Relaxed structures: Pm-3m ScRh3(100) on R-3m Ba3Nb2O8(01-12)

6 cells of ScRh3(100) on 2 of Ba3Nb2O8(01-12), with [010] along [01-1-1]; the film is strained by +2.9% and +1.7% in the plane and −2.6% along its normal. The learned potential PET-MAD placed the film on the substrate, for up to three pairs of terminations. DFT then relaxed up to 6 Å on each side of the interface, with the rest of the substrate held and the rest of the film rigid, and the same atoms of each slab alone.

The interface (24 Ba, 16 Nb, 64 O, 54 Rh and 18 Sc atoms), relaxed in r2SCAN+rVV10:
176
Lattice="0 7.9162 0 -12.0121 0 0 0 0 43.2" pbc="T T F"
O -6.554 5.894 6.639
O -0.548 5.894 6.639
Ba -8.877 4.947 7.215
Ba -2.871 4.947 7.215
O -6.55 0.85 7.606
O -0.544 0.85 7.606
Nb -6.055 7.051 7.973
Nb -0.049 7.051 7.973
O -10.221 6.821 8.441
O -4.215 6.821 8.441
O -10.353 3.398 8.804
O -4.347 3.398 8.804
O -7.542 3.591 8.936
O -1.536 3.591 8.936
Ba -8.752 1.135 9.082
Ba -2.746 1.135 9.082
O -7.221 6.671 9.384
O -1.215 6.671 9.384
Nb -11.928 3.256 9.788
Nb -5.923 3.256 9.788
O -6.07 1.651 10.686
O -0.064 1.651 10.686
Ba -8.991 5.156 10.831
Ba -2.985 5.156 10.831
O -11.775 4.549 11.104
O -5.769 4.549 11.104
O -9.079 7.822 11.44
O -3.073 7.822 11.44
Ba -6.01 7.215 11.795
Ba -0.004 7.215 11.795
O -8.968 2.883 11.996
O -2.962 2.883 11.996
Nb -9.009 1.216 12.761
Nb -3.003 1.216 12.761
O -10.517 5.683 13.473
O -7.501 5.683 13.473
O -4.511 5.683 13.473
O -1.495 5.683 13.473
Ba -6.006 3.359 13.645
Ba 0 3.359 13.645
O -10.517 1.036 13.817
O -7.501 1.036 13.817
O -4.511 1.036 13.817
O -1.495 1.036 13.817
Nb -9.009 5.503 14.529
Nb -3.003 5.503 14.529
O -9.009 3.849 15.335
O -3.003 3.849 15.335
Ba -6.006 7.45 15.509
Ba 0 7.45 15.509
O -9.009 6.827 15.821
O -3.003 6.827 15.821
O -6.006 2.17 16.145
O 0 2.17 16.145
Ba -9.009 1.547 16.457
Ba -3.003 1.547 16.457
O -6.006 5.148 16.631
O 0 5.148 16.631
Nb -6.006 3.494 17.437
Nb 0 3.494 17.437
O -10.504 0.045 18.149
O -7.514 0.045 18.149
O -4.498 0.045 18.149
O -1.508 0.045 18.149
Ba -9.009 5.638 18.321
Ba -3.003 5.638 18.321
O -10.504 3.314 18.493
O -7.514 3.314 18.493
O -4.498 3.314 18.493
O -1.508 3.314 18.493
Nb -6.006 7.781 19.205
Nb 0 7.781 19.205
O -11.975 6.058 19.818
O -6.025 6.082 19.898
Ba -2.977 1.787 20.23
Ba -9.055 1.795 20.26
O -6.013 1.183 20.542
O -12 1.131 20.574
O -8.911 4.433 20.81
O -3.078 4.363 20.822
Ba -6.028 3.846 21.037
O -3.173 7.295 20.989
Ba -12.005 3.875 21.1
O -8.711 7.399 21.326
Nb -3.044 5.776 22.009
Nb -8.953 5.749 22.115
O -1.399 5.722 22.835
O -10.407 2.369 22.858
O -10.623 5.67 22.891
Ba -6.101 7.869 22.922
O -1.513 2.375 22.969
O -4.607 5.622 22.994
O -7.426 5.481 23.119
Ba -11.982 0.087 23.152
O -4.4 2.074 23.205
O -7.556 2.2 23.323
Nb -9.181 2.137 24.222
Nb -2.842 2.05 24.212
Ba -5.84 4.034 24.539
Ba -0.087 4.386 24.576
O -2.253 0.331 24.769
O -9.805 0.434 24.803
O -9.555 3.705 25.192
O -2.755 3.696 25.152
Sc -9.922 7.91 26.796
Sc -2.235 7.882 26.775
Sc -2.334 3.924 27.138
Sc -6.101 0 27.198
Sc -9.88 3.944 27.177
Rh -7.969 1.928 27.285
Rh -4.212 1.904 27.253
Rh -0.113 1.937 27.289
Rh -7.948 5.957 27.293
Rh -4.255 5.955 27.31
Rh -0.089 5.963 27.3
Sc -6.119 3.926 27.647
Rh -0.105 3.937 28.93
Rh -0.095 7.9 28.938
Rh -10.094 1.9 28.965
Rh -2.113 1.899 28.975
Rh -10.08 5.981 28.987
Rh -2.119 5.969 28.974
Rh -4.051 3.934 29.145
Rh -8.137 7.898 29.081
Rh -4.059 7.903 29.075
Rh -6.092 1.88 29.197
Rh -8.152 3.944 29.169
Rh -6.105 6.002 29.204
Sc -10.184 3.941 30.924
Sc -2.03 3.943 30.925
Sc -10.157 7.906 30.944
Sc -2.047 7.9 30.942
Rh -8.147 1.954 31.012
Rh -4.052 1.954 31.011
Rh -0.098 1.958 30.956
Sc -6.096 3.939 30.999
Rh -8.141 5.934 31.018
Rh -4.062 5.934 31.01
Rh -0.096 5.927 30.952
Sc -6.099 7.909 31.018
Rh -10.105 1.965 32.85
Rh -6.101 1.965 32.85
Rh -2.097 1.965 32.85
Rh -8.104 3.941 32.852
Rh -4.1 3.941 32.852
Rh -0.096 3.941 32.852
Rh -10.105 5.923 32.85
Rh -6.101 5.923 32.85
Rh -2.097 5.923 32.85
Rh -8.104 7.899 32.852
Rh -4.1 7.899 32.852
Rh -0.096 7.899 32.852
Sc -10.104 3.947 34.734
Sc -6.1 3.947 34.734
Sc -2.096 3.947 34.734
Sc -10.104 7.905 34.734
Sc -6.1 7.905 34.734
Sc -2.096 7.905 34.734
Rh -8.103 1.964 34.761
Rh -4.099 1.964 34.761
Rh -0.095 1.964 34.761
Rh -8.103 5.922 34.761
Rh -4.099 5.922 34.761
Rh -0.095 5.922 34.761
Rh -10.105 1.965 36.517
Rh -6.101 1.965 36.517
Rh -2.097 1.965 36.517
Rh -8.102 3.937 36.521
Rh -4.098 3.937 36.521
Rh -0.094 3.937 36.521
Rh -10.105 5.923 36.517
Rh -6.101 5.923 36.517
Rh -2.097 5.923 36.517
Rh -8.102 7.895 36.521
Rh -4.098 7.895 36.521
Rh -0.094 7.895 36.521

The strained slab of Pm-3m ScRh3(100) alone (54 Rh and 18 Sc atoms), relaxed in r2SCAN+rVV10:
72
Lattice="0 7.9162 0 -12.0121 0 0 0 0 22.4" pbc="T T F"
Sc -10.118 0.05 6.489
Sc -6.114 0.05 6.489
Sc -2.11 0.05 6.489
Sc -10.117 4.008 6.489
Sc -6.114 4.008 6.489
Sc -2.111 4.008 6.489
Rh -8.116 2.029 6.653
Rh -4.112 2.029 6.653
Rh -0.108 2.029 6.654
Rh -8.116 5.987 6.653
Rh -4.112 5.987 6.653
Rh -0.108 5.987 6.653
Rh -8.116 0.05 8.385
Rh -4.112 0.05 8.385
Rh -0.108 0.05 8.384
Rh -10.118 2.029 8.385
Rh -6.114 2.029 8.385
Rh -2.11 2.029 8.385
Rh -8.116 4.008 8.385
Rh -4.112 4.008 8.385
Rh -0.108 4.008 8.384
Rh -10.118 5.987 8.385
Rh -6.114 5.987 8.385
Rh -2.11 5.987 8.385
Sc -10.119 0.051 10.289
Sc -6.114 0.05 10.289
Sc -2.11 0.051 10.289
Rh -8.116 2.029 10.333
Rh -4.112 2.029 10.333
Rh -0.108 2.029 10.333
Sc -10.118 4.008 10.289
Sc -6.114 4.009 10.289
Sc -2.11 4.008 10.289
Rh -8.116 5.987 10.333
Rh -4.112 5.987 10.333
Rh -0.108 5.987 10.333
Rh -8.117 0.049 12.184
Rh -4.113 0.049 12.184
Rh -0.109 0.049 12.184
Rh -10.118 2.031 12.182
Rh -6.114 2.031 12.182
Rh -2.11 2.031 12.182
Rh -8.117 4.007 12.184
Rh -4.113 4.007 12.184
Rh -0.109 4.007 12.184
Rh -10.118 5.989 12.182
Rh -6.114 5.989 12.182
Rh -2.11 5.989 12.182
Sc -10.117 0.054 14.066
Sc -6.113 0.054 14.066
Sc -2.109 0.054 14.066
Rh -8.116 2.03 14.092
Rh -4.112 2.03 14.092
Rh -0.108 2.03 14.092
Sc -10.117 4.012 14.066
Sc -6.113 4.012 14.066
Sc -2.109 4.012 14.066
Rh -8.116 5.988 14.092
Rh -4.112 5.988 14.092
Rh -0.108 5.988 14.092
Rh -10.118 2.031 15.849
Rh -6.114 2.031 15.849
Rh -2.11 2.031 15.849
Rh -10.118 5.989 15.849
Rh -6.114 5.989 15.849
Rh -2.11 5.989 15.849
Rh -8.115 0.045 15.852
Rh -4.111 0.045 15.852
Rh -0.107 0.045 15.852
Rh -8.115 4.003 15.852
Rh -4.111 4.003 15.852
Rh -0.107 4.003 15.852

The interface (24 Ba, 16 Nb, 64 O, 54 Rh and 18 Sc atoms), relaxed in r2SCAN+rVV10:
176
Lattice="0 7.9162 0 -12.0121 0 0 0 0 43.2" pbc="T T F"
O -6.554 5.894 6.803
O -0.548 5.894 6.803
Ba -8.877 4.947 7.379
Ba -2.871 4.947 7.379
O -6.55 0.85 7.771
O -0.544 0.85 7.771
Nb -6.055 7.051 8.137
Nb -0.049 7.051 8.137
O -10.221 6.821 8.605
O -4.215 6.821 8.605
O -10.353 3.398 8.968
O -4.347 3.398 8.968
O -7.542 3.591 9.1
O -1.536 3.591 9.1
Ba -8.752 1.135 9.247
Ba -2.746 1.135 9.247
O -7.221 6.671 9.548
O -1.215 6.671 9.548
Nb -11.928 3.256 9.952
Nb -5.923 3.256 9.952
O -6.07 1.651 10.85
O -0.064 1.651 10.85
Ba -8.991 5.156 10.995
Ba -2.985 5.156 10.995
O -11.775 4.549 11.268
O -5.769 4.549 11.268
O -9.079 7.822 11.604
O -3.073 7.822 11.604
Ba -6.01 7.215 11.96
Ba -0.004 7.215 11.96
O -8.968 2.883 12.16
O -2.962 2.883 12.16
Nb -9.009 1.216 12.925
Nb -3.003 1.216 12.925
O -10.517 5.683 13.637
O -7.501 5.683 13.637
O -4.511 5.683 13.637
O -1.495 5.683 13.637
Ba -6.006 3.359 13.809
Ba 0 3.359 13.809
O -10.517 1.036 13.981
O -7.501 1.036 13.981
O -4.511 1.036 13.981
O -1.495 1.036 13.981
Nb -9.009 5.503 14.694
Nb -3.003 5.503 14.694
O -9.009 3.849 15.499
O -3.003 3.849 15.499
Ba -6.006 7.45 15.674
Ba 0 7.45 15.674
O -9.009 6.827 15.985
O -3.003 6.827 15.985
O -6.006 2.17 16.309
O 0 2.17 16.309
Ba -9.009 1.547 16.621
Ba -3.003 1.547 16.621
O -6.006 5.148 16.795
O 0 5.148 16.795
Nb -6.006 3.494 17.601
Nb 0 3.494 17.601
O -10.504 0.045 18.313
O -7.514 0.045 18.313
O -4.498 0.045 18.313
O -1.508 0.045 18.313
Ba -9.009 5.638 18.485
Ba -3.003 5.638 18.485
O -10.504 3.314 18.657
O -7.514 3.314 18.657
O -4.498 3.314 18.657
O -1.508 3.314 18.657
Nb -6.006 7.781 19.369
Nb 0 7.781 19.369
O 0 6.057 19.982
O -6.008 6.091 20.09
Ba -9.028 1.782 20.389
Ba -2.984 1.782 20.389
O -6.008 1.182 20.692
O -0.002 1.116 20.756
O -8.964 4.393 20.978
O -3.052 4.392 20.978
Ba -6.006 3.829 21.181
Ba -0.001 3.862 21.228
O -8.81 7.345 21.334
O -3.206 7.344 21.33
Nb -8.983 5.752 22.234
Nb -3.034 5.752 22.233
O -10.507 2.434 23.119
O -1.511 2.435 23.12
O -10.618 5.67 23.084
O -1.4 5.671 23.084
Ba -6.01 7.804 23.072
O -7.436 5.528 23.218
O -4.583 5.528 23.215
O -7.595 2.071 23.261
O -4.424 2.071 23.259
Ba -0.003 0.048 23.37
Nb -9.143 2.026 24.288
Nb -2.877 2.025 24.288
Ba -6.008 3.915 24.621
Ba -0.004 4.266 24.708
O -9.648 0.31 24.833
O -2.375 0.309 24.831
O -9.105 3.516 25.472
O -2.923 3.516 25.471
Rh -9.972 0.485 26.903
Rh -2.057 0.484 26.903
Rh -7.9 2.654 27.044
Rh -4.128 2.654 27.044
Rh -6.014 0.638 27.07
Rh -0.009 2.431 27.069
Rh -9.895 4.685 27.053
Rh -2.133 4.684 27.052
Rh -7.887 6.57 27.068
Rh -4.142 6.569 27.068
Rh -0.008 6.573 27.068
Rh -6.015 4.652 27.301
Sc -8.062 0.621 28.833
Sc -3.967 0.621 28.833
Sc -0.009 4.531 28.774
Sc -0.009 0.605 28.857
Rh -6.014 2.538 28.898
Rh -10.028 2.553 28.854
Rh -2.001 2.553 28.854
Rh -10.043 6.575 28.873
Rh -1.986 6.574 28.873
Sc -8.072 4.595 28.954
Sc -3.957 4.594 28.953
Rh -6.014 6.628 28.983
Rh -0.009 2.602 30.733
Rh -0.008 6.552 30.737
Rh -10.02 0.636 30.773
Rh -6.015 0.645 30.782
Rh -2.009 0.636 30.773
Rh -8.025 2.595 30.783
Rh -4.003 2.595 30.783
Rh -10.048 4.572 30.766
Rh -6.015 4.585 30.77
Rh -1.982 4.572 30.766
Rh -8.04 6.591 30.787
Rh -3.989 6.591 30.787
Sc -8.018 0.634 32.642
Sc -4.014 0.634 32.642
Sc -0.01 0.634 32.642
Sc -8.018 4.592 32.642
Sc -4.014 4.592 32.642
Sc -0.01 4.592 32.642
Rh -10.019 2.611 32.663
Rh -6.015 2.611 32.663
Rh -2.011 2.611 32.663
Rh -10.019 6.569 32.663
Rh -6.015 6.569 32.663
Rh -2.011 6.569 32.663
Rh -10.018 0.63 34.544
Rh -6.014 0.63 34.544
Rh -2.01 0.63 34.544
Rh -8.014 2.611 34.545
Rh -4.01 2.611 34.545
Rh -0.006 2.611 34.545
Rh -10.018 4.588 34.544
Rh -6.014 4.588 34.544
Rh -2.01 4.588 34.544
Rh -8.014 6.569 34.545
Rh -4.01 6.569 34.545
Rh -0.006 6.569 34.545
Rh -10.016 2.609 36.35
Rh -6.011 2.609 36.35
Rh -2.007 2.609 36.35
Rh -10.016 6.567 36.35
Rh -6.011 6.567 36.35
Rh -2.007 6.567 36.35
Sc -8.014 0.631 36.391
Sc -4.01 0.631 36.391
Sc -0.006 0.631 36.391
Sc -8.014 4.589 36.391
Sc -4.01 4.589 36.391
Sc -0.006 4.589 36.391

The strained slab of Pm-3m ScRh3(100) alone (54 Rh and 18 Sc atoms), relaxed in r2SCAN+rVV10:
72
Lattice="0 7.9162 0 -12.0121 0 0 0 0 22.4" pbc="T T F"
Rh -8.018 2.609 6.542
Rh -4.014 2.609 6.542
Rh -0.01 2.609 6.542
Rh -8.018 6.567 6.543
Rh -4.014 6.567 6.543
Rh -0.01 6.567 6.543
Rh -10.021 0.628 6.552
Rh -6.016 0.628 6.552
Rh -2.012 0.628 6.552
Rh -10.02 4.586 6.552
Rh -6.016 4.586 6.552
Rh -2.013 4.586 6.552
Sc -8.019 0.63 8.331
Sc -4.014 0.63 8.331
Sc -0.011 0.63 8.331
Sc -8.019 4.588 8.331
Sc -4.015 4.588 8.331
Sc -0.011 4.588 8.331
Rh -10.02 2.608 8.352
Rh -6.016 2.608 8.352
Rh -2.012 2.608 8.352
Rh -10.021 6.566 8.352
Rh -6.016 6.566 8.352
Rh -2.012 6.566 8.353
Rh -10.021 0.629 10.238
Rh -6.017 0.629 10.238
Rh -2.013 0.629 10.238
Rh -8.018 2.608 10.228
Rh -4.014 2.608 10.228
Rh -0.01 2.608 10.228
Rh -10.021 4.587 10.238
Rh -6.017 4.587 10.238
Rh -2.013 4.587 10.238
Rh -8.018 6.567 10.228
Rh -4.014 6.567 10.228
Rh -0.01 6.566 10.228
Sc -8.02 0.631 12.101
Sc -4.016 0.631 12.101
Sc -0.012 0.631 12.101
Rh -10.021 2.608 12.122
Rh -6.017 2.608 12.122
Rh -2.013 2.608 12.122
Sc -8.02 4.589 12.101
Sc -4.016 4.589 12.101
Sc -0.012 4.589 12.101
Rh -10.021 6.567 12.122
Rh -6.017 6.567 12.122
Rh -2.013 6.567 12.122
Rh -10.02 0.627 14.003
Rh -6.016 0.627 14.003
Rh -2.012 0.627 14.003
Rh -8.016 2.608 14.004
Rh -4.012 2.608 14.004
Rh -0.008 2.608 14.004
Rh -10.02 4.585 14.003
Rh -6.016 4.585 14.003
Rh -2.012 4.585 14.003
Rh -8.016 6.566 14.004
Rh -4.012 6.566 14.004
Rh -0.008 6.566 14.004
Rh -10.018 2.606 15.809
Rh -6.013 2.606 15.809
Rh -2.009 2.606 15.809
Rh -10.018 6.564 15.809
Rh -6.013 6.564 15.809
Rh -2.009 6.564 15.809
Sc -8.016 0.628 15.85
Sc -4.012 0.628 15.85
Sc -0.008 0.628 15.85
Sc -8.016 4.587 15.85
Sc -4.012 4.587 15.85
Sc -0.008 4.587 15.85
